Relaxed surfaces of LuSF (P4/nmm)

Miller indices refer to the conventional cell with roughly a = 3.7 Å, c = 6.8 Å. A slab's termination, or an adsorbate's site, needn't be the most stable one. Unless it was free, the lattice is the bulk crystal's, which may come from another functional.

A (211) slab (14 F, 14 Lu and 14 S atoms), relaxed in r2SCAN:
42
Lattice="7.7014 0 0 3.5292 7.4494 0 0 0 26.5224" pbc="T T F"
F 3.346 4.62 7.567
Lu 4.589 6.335 7.951
S 6.994 5.362 8.115
F 10.226 7.22 8.2
S 2.298 1.123 8.47
Lu 8.314 7.37 9.229
Lu 2.642 3.617 9.343
S 5.093 2.526 9.775
F 8.209 2.95 9.808
F 9.035 5.328 10.323
S 4.287 5.714 10.338
Lu 6.778 4.454 10.675
Lu 0.929 0.988 10.94
F 6.404 0.205 11.182
S 6.908 7.186 11.468
S 2.562 2.908 11.913
F 7.234 2.483 12.069
Lu 5.041 1.727 12.415
Lu 10.336 5.613 12.481
F 8.163 4.804 12.865
S 5.165 4.4 13.047
S 0.772 0.085 13.476
F 9.004 7.13 13.658
Lu 6.832 6.321 14.041
Lu 8.598 2.758 14.108
F 6.405 2.002 14.453
S 3.375 1.577 14.609
S 2.558 4.748 15.054
F 7.235 4.28 15.34
Lu 5.008 3.496 15.583
Lu 6.86 0.031 15.847
S 5.179 6.22 16.184
F 8.132 6.606 16.2
F 5.429 1.534 16.714
S 8.546 1.959 16.748
Lu 3.295 0.868 17.179
Lu 8.853 4.564 17.293
S 3.638 3.361 18.053
F 6.942 4.714 18.323
S 10.174 6.572 18.407
Lu 4.877 5.599 18.571
F 6.12 7.314 18.956

A (001) slab (4 F, 4 Lu and 4 S atoms), relaxed in r2SCAN:
12
Lattice="3.6864 0 0 0 3.6864 0 0 0 26.8122" pbc="T T F"
S 2.765 2.765 7.526
Lu 0.922 0.922 8.499
F 2.765 0.922 10.028
F 0.922 2.765 10.028
Lu 2.765 2.765 11.566
S 0.922 0.922 12.43
S 2.765 2.765 14.382
Lu 0.922 0.922 15.246
F 2.765 0.922 16.784
F 0.922 2.765 16.784
Lu 2.765 2.765 18.313
S 0.922 0.922 19.286

A (100) slab (8 F, 8 Lu and 8 S atoms), relaxed in r2SCAN:
24
Lattice="3.6864 0 0 0 6.7618 0 0 0 28.1425" pbc="T T F"
F 0.922 1.364 6.738
S 2.765 4.489 7.525
Lu 2.765 1.932 7.718
F 2.765 0.073 9.245
Lu 0.922 5.127 9.352
S 0.922 2.417 9.58
F 0.922 0.005 11.26
S 2.765 4.382 11.293
Lu 2.765 1.51 11.355
F 2.765 0.001 13.147
Lu 0.922 5.211 13.112
S 0.922 2.4 13.166
Lu 2.765 1.55 15.031
S 2.765 4.361 14.976
F 0.922 6.761 14.995
S 0.922 2.38 16.849
Lu 0.922 5.252 16.787
F 2.765 6.757 16.883
S 2.765 4.345 18.562
Lu 2.765 1.635 18.79
F 0.922 6.689 18.897
Lu 0.922 4.83 20.424
S 0.922 2.273 20.618
F 2.765 5.398 21.404

A (111) slab (10 F, 10 Lu and 10 S atoms), relaxed in r2SCAN:
30
Lattice="5.2134 0 0 2.6067 7.2469 0 0 0 26.292" pbc="T T F"
S 2.607 1.783 7.719
Lu 5.213 1.057 7.967
F 3.812 6.381 8.326
F 6.614 6.381 8.326
S 5.213 3.641 8.597
Lu 2.607 4.425 8.96
Lu 5.213 7.21 9.962
S 5.213 0.86 10.484
F 3.899 5.37 10.713
F 6.528 5.37 10.713
S 2.607 2.657 11.018
Lu 5.213 3.476 11.349
Lu 2.607 6.337 12.536
S 5.213 7.136 12.763
F 3.902 4.434 13.146
F 6.525 4.434 13.146
S 5.213 1.732 13.529
Lu 2.607 2.531 13.756
Lu 5.213 5.392 14.943
S 2.607 6.211 15.274
F 1.314 3.498 15.579
F 3.899 3.498 15.579
S 2.607 0.762 15.808
Lu 5.213 1.658 16.33
Lu 2.607 4.443 17.332
S 5.213 5.227 17.695
F 1.401 2.487 17.966
F 3.812 2.487 17.966
Lu 2.607 0.564 18.325
S 2.607 7.085 18.573
